Relaxed structures from a DFT study of BHCl adsorbed on Ru(0001)

They can include metastable forms and reference structures, such as a clean host or a free molecule. Learned potentials proposed many of the starting structures, and made any amorphous part.

A slab (BClHRu64), relaxed in rev-vdW-DF2 with the first 32 atoms held:
67
Lattice="10.8425 0 0 -5.4212 9.3898 0 0 0 22.5" pbc="T T F"
Ru 0 1.565 6
Ru 2.711 1.565 6
Ru 5.421 1.565 6
Ru 8.132 1.565 6
Ru -1.355 3.912 6
Ru 1.355 3.912 6
Ru 4.066 3.912 6
Ru 6.777 3.912 6
Ru -2.711 6.26 6
Ru 0 6.26 6
Ru 2.711 6.26 6
Ru 5.421 6.26 6
Ru -4.066 8.607 6
Ru -1.355 8.607 6
Ru 1.355 8.607 6
Ru 4.066 8.607 6
Ru 1.355 0.783 8.138
Ru 4.066 0.783 8.138
Ru 6.777 0.783 8.138
Ru 9.487 0.783 8.138
Ru 0 3.13 8.138
Ru 2.711 3.13 8.138
Ru 5.421 3.13 8.138
Ru 8.132 3.13 8.138
Ru -1.355 5.477 8.138
Ru 1.355 5.477 8.138
Ru 4.066 5.477 8.138
Ru 6.777 5.477 8.138
Ru -2.711 7.825 8.138
Ru 0 7.825 8.138
Ru 2.711 7.825 8.138
Ru 5.421 7.825 8.138
Ru 0.011 1.56 10.274
Ru 2.717 1.56 10.266
Ru 5.425 1.56 10.273
Ru 8.139 1.558 10.274
Ru -1.357 3.912 10.268
Ru 1.361 3.912 10.268
Ru 4.073 3.913 10.268
Ru 6.79 3.912 10.269
Ru -2.703 6.243 10.256
Ru -0.004 6.262 10.268
Ru 2.719 6.258 10.268
Ru 5.441 6.259 10.268
Ru -4.067 8.612 10.261
Ru -1.342 8.61 10.261
Ru 1.366 8.604 10.275
Ru 4.067 8.604 10.276
Ru 1.352 0.792 12.331
Ru 4.078 0.794 12.33
Ru 6.774 0.784 12.332
Ru 9.497 0.786 12.331
Ru -0.003 3.139 12.33
Ru 2.713 3.13 12.329
Ru 5.427 3.136 12.33
Ru 8.135 3.105 12.333
Ru 1.341 5.477 12.332
Ru 4.086 5.481 12.332
Ru 0.032 7.836 12.331
Ru 2.712 7.811 12.333
Ru 5.399 7.833 12.33
Ru -1.295 5.449 12.39
Ru 6.719 5.445 12.393
Ru -2.71 7.861 12.382
B -2.694 6.342 13.834
H -2.701 7.774 14.068
Cl -2.736 5.737 15.501

A slab (BClHRu64), relaxed in rev-vdW-DF2 with the first 32 atoms held:
67
Lattice="10.8425 0 0 -5.4212 9.3898 0 0 0 22.5" pbc="T T F"
Ru 0 1.565 6
Ru 2.711 1.565 6
Ru 5.421 1.565 6
Ru 8.132 1.565 6
Ru -1.355 3.912 6
Ru 1.355 3.912 6
Ru 4.066 3.912 6
Ru 6.777 3.912 6
Ru -2.711 6.26 6
Ru 0 6.26 6
Ru 2.711 6.26 6
Ru 5.421 6.26 6
Ru -4.066 8.607 6
Ru -1.355 8.607 6
Ru 1.355 8.607 6
Ru 4.066 8.607 6
Ru 1.355 0.783 8.138
Ru 4.066 0.783 8.138
Ru 6.777 0.783 8.138
Ru 9.487 0.783 8.138
Ru 0 3.13 8.138
Ru 2.711 3.13 8.138
Ru 5.421 3.13 8.138
Ru 8.132 3.13 8.138
Ru -1.355 5.477 8.138
Ru 1.355 5.477 8.138
Ru 4.066 5.477 8.138
Ru 6.777 5.477 8.138
Ru -2.711 7.825 8.138
Ru 0 7.825 8.138
Ru 2.711 7.825 8.138
Ru 5.421 7.825 8.138
Ru 0.009 1.562 10.276
Ru 2.719 1.556 10.282
Ru 5.428 1.559 10.283
Ru 8.139 1.562 10.273
Ru -1.348 3.903 10.273
Ru 1.365 3.904 10.271
Ru 4.069 3.907 10.264
Ru 6.78 3.911 10.276
Ru -2.705 6.247 10.264
Ru -0.005 6.263 10.261
Ru 2.715 6.258 10.267
Ru 5.427 6.259 10.264
Ru -4.065 8.603 10.268
Ru -1.338 8.601 10.253
Ru 1.351 8.608 10.262
Ru 4.076 8.602 10.271
Ru 1.321 0.799 12.329
Ru 6.815 0.797 12.33
Ru 9.492 0.773 12.329
Ru 0.012 3.131 12.33
Ru 2.7 3.143 12.33
Ru 8.129 3.129 12.331
Ru 5.437 3.155 12.327
Ru -1.345 5.438 12.327
Ru 1.348 5.492 12.333
Ru 4.067 5.477 12.329
Ru 6.772 5.466 12.328
Ru 2.695 7.825 12.331
Ru 5.41 7.825 12.332
Ru 4.07 0.866 12.407
Ru -2.77 7.794 12.379
Ru 0.077 7.775 12.395
B -1.359 8.513 13.747
H -2.482 7.816 14.112
Cl 4.276 0.474 14.964

A slab (BClHRu64), relaxed in rev-vdW-DF2 with the first 32 atoms held:
67
Lattice="10.8425 0 0 -5.4212 9.3898 0 0 0 22.5" pbc="T T F"
Ru 0 1.565 6
Ru 2.711 1.565 6
Ru 5.421 1.565 6
Ru 8.132 1.565 6
Ru -1.355 3.912 6
Ru 1.355 3.912 6
Ru 4.066 3.912 6
Ru 6.777 3.912 6
Ru -2.711 6.26 6
Ru 0 6.26 6
Ru 2.711 6.26 6
Ru 5.421 6.26 6
Ru -4.066 8.607 6
Ru -1.355 8.607 6
Ru 1.355 8.607 6
Ru 4.066 8.607 6
Ru 1.355 0.783 8.138
Ru 4.066 0.783 8.138
Ru 6.777 0.783 8.138
Ru 9.487 0.783 8.138
Ru 0 3.13 8.138
Ru 2.711 3.13 8.138
Ru 5.421 3.13 8.138
Ru 8.132 3.13 8.138
Ru -1.355 5.477 8.138
Ru 1.355 5.477 8.138
Ru 4.066 5.477 8.138
Ru 6.777 5.477 8.138
Ru -2.711 7.825 8.138
Ru 0 7.825 8.138
Ru 2.711 7.825 8.138
Ru 5.421 7.825 8.138
Ru 5.43 1.565 10.245
Ru -2.707 6.252 10.245
Ru -0.007 1.569 10.252
Ru 2.729 1.565 10.264
Ru 8.139 1.559 10.278
Ru -1.347 3.909 10.278
Ru 1.361 3.907 10.266
Ru 4.071 3.905 10.275
Ru 6.782 3.909 10.271
Ru 0.002 6.255 10.266
Ru 2.713 6.258 10.265
Ru 5.43 6.259 10.275
Ru -4.057 8.592 10.264
Ru -1.358 8.609 10.273
Ru 1.361 8.608 10.266
Ru 4.074 8.605 10.266
Ru 6.769 0.776 12.327
Ru 9.47 0.778 12.328
Ru -0.005 3.147 12.328
Ru 5.419 3.131 12.332
Ru 8.138 3.127 12.333
Ru 2.726 3.159 12.335
Ru -1.353 5.488 12.327
Ru 1.352 5.473 12.329
Ru 4.062 5.48 12.327
Ru 6.775 5.479 12.332
Ru 0.012 7.818 12.327
Ru 2.713 7.83 12.329
Ru 5.403 7.797 12.335
Ru 1.346 0.789 12.387
Ru 4.073 0.764 12.388
Ru -2.692 7.828 12.388
B 2.599 0.06 13.925
H 1.372 0.773 14.085
Cl -2.353 9.171 15.601

A slab (BClHRu64), relaxed in rev-vdW-DF2 with the first 32 atoms held:
67
Lattice="10.8425 0 0 -5.4212 9.3898 0 0 0 22.5" pbc="T T F"
Ru 0 1.565 6
Ru 2.711 1.565 6
Ru 5.421 1.565 6
Ru 8.132 1.565 6
Ru -1.355 3.912 6
Ru 1.355 3.912 6
Ru 4.066 3.912 6
Ru 6.777 3.912 6
Ru -2.711 6.26 6
Ru 0 6.26 6
Ru 2.711 6.26 6
Ru 5.421 6.26 6
Ru -4.066 8.607 6
Ru -1.355 8.607 6
Ru 1.355 8.607 6
Ru 4.066 8.607 6
Ru 1.355 0.783 8.138
Ru 4.066 0.783 8.138
Ru 6.777 0.783 8.138
Ru 9.487 0.783 8.138
Ru 0 3.13 8.138
Ru 2.711 3.13 8.138
Ru 5.421 3.13 8.138
Ru 8.132 3.13 8.138
Ru -1.355 5.477 8.138
Ru 1.355 5.477 8.138
Ru 4.066 5.477 8.138
Ru 6.777 5.477 8.138
Ru -2.711 7.825 8.138
Ru 0 7.825 8.138
Ru 2.711 7.825 8.138
Ru 5.421 7.825 8.138
Ru -1.351 3.914 10.245
Ru -4.058 8.6 10.246
Ru 2.716 1.549 10.262
Ru 0.017 1.566 10.274
Ru 5.428 1.563 10.267
Ru 8.14 1.565 10.265
Ru 1.349 3.916 10.262
Ru 4.085 3.916 10.252
Ru 6.783 3.906 10.278
Ru -2.701 6.255 10.275
Ru 0.009 6.252 10.275
Ru 2.718 6.253 10.266
Ru 5.427 6.257 10.276
Ru -1.351 8.607 10.275
Ru 1.365 8.606 10.266
Ru 4.077 8.604 10.266
Ru 4.089 0.756 12.333
Ru 6.778 0.786 12.329
Ru 9.485 0.777 12.328
Ru 5.445 3.129 12.329
Ru 8.142 3.123 12.328
Ru -1.347 5.48 12.332
Ru 1.351 5.506 12.334
Ru 4.08 5.495 12.329
Ru 6.777 5.474 12.333
Ru -2.703 7.827 12.331
Ru 0.006 7.827 12.328
Ru 2.715 7.821 12.328
Ru 5.423 7.832 12.328
Ru 1.345 0.784 12.389
Ru 0 3.109 12.385
Ru 2.724 3.135 12.388
B 1.472 2.411 13.927
H 2.707 3.116 14.085
Cl 1.012 2.141 15.608
